Relaxed surfaces of V3Ni9ZnCu3 (P21/m)

Miller indices refer to the conventional cell with roughly a = 4.4 Å, b = 5.0 Å, c = 16.6 Å, beta = 96.1°. A slab's termination, or an adsorbate's site, needn't be the most stable one. Unless it was free, the lattice is the bulk crystal's, which may come from another functional.

A (001) slab (6 Cu, 18 Ni, 6 V and 2 Zn atoms), relaxed in RPBE:
32
Lattice="4.4502 0 0 0 5.0734 0 0 0 29.1785" pbc="T T F"
Zn 2.095 3.805 7.163
Cu 4.324 0 7.341
Cu 4.324 2.537 7.341
Cu 2.116 1.268 7.373
Ni 1.37 2.539 9.431
Ni 1.37 5.071 9.431
Ni 3.617 1.268 9.453
V 3.601 3.805 9.537
Ni 2.819 0 11.506
V 0.578 1.268 11.459
Ni 2.819 2.537 11.506
Ni 0.616 3.805 11.479
Ni 4.282 0.001 13.549
Ni 4.282 2.535 13.549
Ni 2.049 1.268 13.569
V 2.057 3.805 13.59
V 3.486 1.268 15.588
Ni 1.261 2.538 15.629
Ni 3.494 3.805 15.61
Ni 1.261 5.072 15.629
Ni 2.723 0 17.673
Ni 0.477 1.268 17.699
Ni 2.723 2.537 17.673
V 0.514 3.805 17.72
V 1.942 1.268 19.642
Ni 4.172 0.002 19.748
Ni 4.172 2.535 19.748
Ni 1.926 3.805 19.726
Cu 1.219 0 21.837
Cu 1.219 2.536 21.837
Cu 3.426 3.805 21.805
Zn 3.447 1.268 22.016

A (001) slab with H added as an adsorbate (12 Cu, 1 H, 36 Ni, 12 V and 4 Zn atoms), relaxed in RPBE with the first 32 atoms held:
65
Lattice="4.4502 5.0734 0 -4.4502 5.0734 0 0 0 29.1785" pbc="T T F"
Zn -2.355 3.805 5.913
Zn 2.095 3.805 5.913
Cu -0.126 2.537 6.091
Cu -0.126 5.073 6.091
Cu 4.324 5.073 6.091
Cu -2.334 6.342 6.123
Cu 2.116 6.342 6.123
Cu -0.126 7.61 6.091
Ni -0.833 1.268 8.203
Ni 1.37 2.539 8.181
Ni -3.08 5.071 8.181
Ni 1.37 5.071 8.181
Ni -0.833 6.342 8.203
Ni 1.37 7.612 8.181
V -0.85 3.805 8.287
V -0.85 8.878 8.287
V 0.578 1.268 10.209
Ni 0.616 3.805 10.229
V 0.578 6.342 10.209
Ni 0.616 8.878 10.229
Ni -1.631 2.537 10.256
Ni -1.631 5.073 10.256
Ni 2.819 5.073 10.256
Ni -1.631 7.61 10.256
Ni -0.168 2.535 12.299
V -2.394 3.805 12.34
V 2.057 3.805 12.34
Ni -0.168 5.075 12.299
Ni 4.282 5.075 12.299
Ni -2.402 6.342 12.319
Ni 2.049 6.342 12.319
Ni -0.168 7.609 12.299
V -0.962 1.267 14.34
V -0.962 6.34 14.34
Ni 1.264 2.536 14.379
Ni -0.956 3.803 14.358
Ni -3.189 5.072 14.379
Ni 1.264 5.071 14.379
Ni 1.261 7.609 14.379
Ni -0.957 8.877 14.363
Ni -1.729 2.535 16.418
Ni -1.729 5.071 16.417
Ni 2.721 5.073 16.426
Ni -1.729 7.605 16.426
Ni 0.478 1.265 16.451
V 0.507 3.803 16.471
Ni 0.479 6.34 16.45
V 0.518 8.876 16.471
V -2.512 6.343 18.419
V 1.939 6.334 18.42
Ni -0.276 2.527 18.484
Ni -2.501 3.801 18.497
Ni 1.921 3.801 18.466
Ni -0.275 5.076 18.484
Ni 4.176 5.069 18.491
Ni -0.275 7.608 18.489
Cu -1.005 8.871 20.532
Cu 1.206 2.545 20.633
Cu -0.999 3.797 20.616
Cu -3.225 5.071 20.581
Cu 1.205 5.052 20.634
Cu 1.224 7.601 20.582
Zn -1.01 1.241 20.748
Zn -1.01 6.354 20.747
H 0.423 3.8 21.638

A (001) slab with H added as an adsorbate (12 Cu, 1 H, 36 Ni, 12 V and 4 Zn atoms), relaxed in RPBE with the first 32 atoms held:
65
Lattice="4.4502 5.0734 0 -4.4502 5.0734 0 0 0 29.1785" pbc="T T F"
Zn -2.355 3.805 5.913
Zn 2.095 3.805 5.913
Cu -0.126 2.537 6.091
Cu -0.126 5.073 6.091
Cu 4.324 5.073 6.091
Cu -2.334 6.342 6.123
Cu 2.116 6.342 6.123
Cu -0.126 7.61 6.091
Ni -0.833 1.268 8.203
Ni 1.37 2.539 8.181
Ni -3.08 5.071 8.181
Ni 1.37 5.071 8.181
Ni -0.833 6.342 8.203
Ni 1.37 7.612 8.181
V -0.85 3.805 8.287
V -0.85 8.878 8.287
V 0.578 1.268 10.209
Ni 0.616 3.805 10.229
V 0.578 6.342 10.209
Ni 0.616 8.878 10.229
Ni -1.631 2.537 10.256
Ni -1.631 5.073 10.256
Ni 2.819 5.073 10.256
Ni -1.631 7.61 10.256
Ni -0.168 2.535 12.299
V -2.394 3.805 12.34
V 2.057 3.805 12.34
Ni -0.168 5.075 12.299
Ni 4.282 5.075 12.299
Ni -2.402 6.342 12.319
Ni 2.049 6.342 12.319
Ni -0.168 7.609 12.299
V -0.964 1.268 14.337
V -0.964 6.342 14.337
Ni 1.26 2.537 14.381
Ni -0.957 3.805 14.359
Ni -3.192 5.073 14.381
Ni 1.26 5.073 14.381
Ni 1.258 7.611 14.381
Ni -0.958 8.878 14.357
Ni -1.73 2.533 16.418
Ni -1.73 5.077 16.418
Ni 2.727 5.07 16.421
Ni -1.723 7.614 16.421
Ni 0.475 1.274 16.458
V 0.512 3.805 16.47
Ni 0.475 6.336 16.458
V 0.513 8.878 16.467
Ni -2.526 3.805 18.444
V -2.51 6.344 18.395
V 1.941 6.34 18.395
Ni -0.29 2.539 18.508
Ni 1.926 3.805 18.466
Ni -0.29 5.071 18.508
Ni 4.192 5.072 18.506
Ni -0.258 7.611 18.506
Cu -1.036 8.878 20.548
Cu 1.216 2.534 20.582
Cu -1.034 3.805 20.6
Cu -3.216 5.059 20.631
Cu 1.216 5.077 20.582
Cu 1.234 7.625 20.631
Zn -0.988 1.248 20.738
Zn -0.988 6.362 20.738
H -2.496 3.805 21.635

A (001) slab with S added as an adsorbate (12 Cu, 36 Ni, 1 S, 12 V and 4 Zn atoms), relaxed in RPBE with the first 32 atoms held:
65
Lattice="4.4502 5.0734 0 -4.4502 5.0734 0 0 0 29.1785" pbc="T T F"
Zn -2.355 3.805 5.913
Zn 2.095 3.805 5.913
Cu -0.126 2.537 6.091
Cu -0.126 5.073 6.091
Cu 4.324 5.073 6.091
Cu -2.334 6.342 6.123
Cu 2.116 6.342 6.123
Cu -0.126 7.61 6.091
Ni -0.833 1.268 8.203
Ni 1.37 2.539 8.181
Ni -3.08 5.071 8.181
Ni 1.37 5.071 8.181
Ni -0.833 6.342 8.203
Ni 1.37 7.612 8.181
V -0.85 3.805 8.287
V -0.85 8.878 8.287
V 0.578 1.268 10.209
Ni 0.616 3.805 10.229
V 0.578 6.342 10.209
Ni 0.616 8.878 10.229
Ni -1.631 2.537 10.256
Ni -1.631 5.073 10.256
Ni 2.819 5.073 10.256
Ni -1.631 7.61 10.256
Ni -0.168 2.535 12.299
V -2.394 3.805 12.34
V 2.057 3.805 12.34
Ni -0.168 5.075 12.299
Ni 4.282 5.075 12.299
Ni -2.402 6.342 12.319
Ni 2.049 6.342 12.319
Ni -0.168 7.609 12.299
V -0.965 1.269 14.339
V -0.965 6.341 14.339
Ni 1.262 2.537 14.377
Ni -0.958 3.805 14.359
Ni -3.191 5.071 14.381
Ni 1.262 5.073 14.377
Ni 1.259 7.612 14.381
Ni -0.958 8.878 14.36
Ni 0.476 1.276 16.446
Ni -1.735 2.538 16.422
Ni -1.735 5.072 16.422
Ni 2.727 5.072 16.424
Ni 0.476 6.334 16.446
Ni -1.724 7.611 16.424
V 0.513 3.805 16.465
V 0.511 8.878 16.489
V -2.534 6.332 18.395
V 1.916 6.351 18.395
Ni -0.299 2.539 18.493
Ni -2.533 3.805 18.49
Ni 1.912 3.805 18.45
Ni -0.299 5.071 18.493
Ni 4.187 5.082 18.509
Ni -0.263 7.601 18.509
Cu -1.057 8.878 20.541
Cu 1.221 2.535 20.556
Cu -0.97 3.805 20.601
Cu 1.221 5.075 20.556
Zn -1.016 1.265 20.72
Cu -3.271 5.076 20.678
Zn -1.016 6.346 20.72
Cu 1.179 7.607 20.678
S -2.375 3.805 22.356

A (001) slab with S added as an adsorbate (12 Cu, 36 Ni, 1 S, 12 V and 4 Zn atoms), relaxed in RPBE with the first 32 atoms held:
65
Lattice="4.4502 5.0734 0 -4.4502 5.0734 0 0 0 29.1785" pbc="T T F"
Zn -2.355 3.805 5.913
Zn 2.095 3.805 5.913
Cu -0.126 2.537 6.091
Cu -0.126 5.073 6.091
Cu 4.324 5.073 6.091
Cu -2.334 6.342 6.123
Cu 2.116 6.342 6.123
Cu -0.126 7.61 6.091
Ni -0.833 1.268 8.203
Ni 1.37 2.539 8.181
Ni -3.08 5.071 8.181
Ni 1.37 5.071 8.181
Ni -0.833 6.342 8.203
Ni 1.37 7.612 8.181
V -0.85 3.805 8.287
V -0.85 8.878 8.287
V 0.578 1.268 10.209
Ni 0.616 3.805 10.229
V 0.578 6.342 10.209
Ni 0.616 8.878 10.229
Ni -1.631 2.537 10.256
Ni -1.631 5.073 10.256
Ni 2.819 5.073 10.256
Ni -1.631 7.61 10.256
Ni -0.168 2.535 12.299
V -2.394 3.805 12.34
V 2.057 3.805 12.34
Ni -0.168 5.075 12.299
Ni 4.282 5.075 12.299
Ni -2.402 6.342 12.319
Ni 2.049 6.342 12.319
Ni -0.168 7.609 12.299
V -0.965 1.268 14.333
V -0.965 6.339 14.34
Ni 1.259 2.539 14.382
Ni -0.958 3.803 14.363
Ni -3.188 5.072 14.38
Ni 1.257 5.071 14.378
Ni 1.262 7.61 14.378
Ni -0.956 8.875 14.357
Ni 0.479 1.265 16.447
Ni -1.731 2.534 16.43
Ni -1.722 5.067 16.428
Ni 2.714 5.07 16.408
Ni -1.73 7.606 16.422
V 0.507 3.796 16.484
Ni 0.472 6.347 16.45
V 0.506 8.881 16.472
V -2.53 6.338 18.401
V 1.937 6.314 18.373
Ni -0.291 2.52 18.517
Ni -2.547 3.805 18.459
Ni 1.926 3.814 18.47
Ni -0.259 5.077 18.522
Ni 4.148 5.073 18.482
Ni -0.304 7.602 18.512
Cu -1.067 3.771 20.534
Cu 1.204 7.6 20.542
Cu 1.208 2.521 20.58
Cu 1.131 5.04 20.632
Cu -3.239 5.065 20.563
Cu -0.991 8.808 20.588
Zn -1.039 6.302 20.738
Zn -0.997 1.288 20.852
S 2.563 4.764 22.367
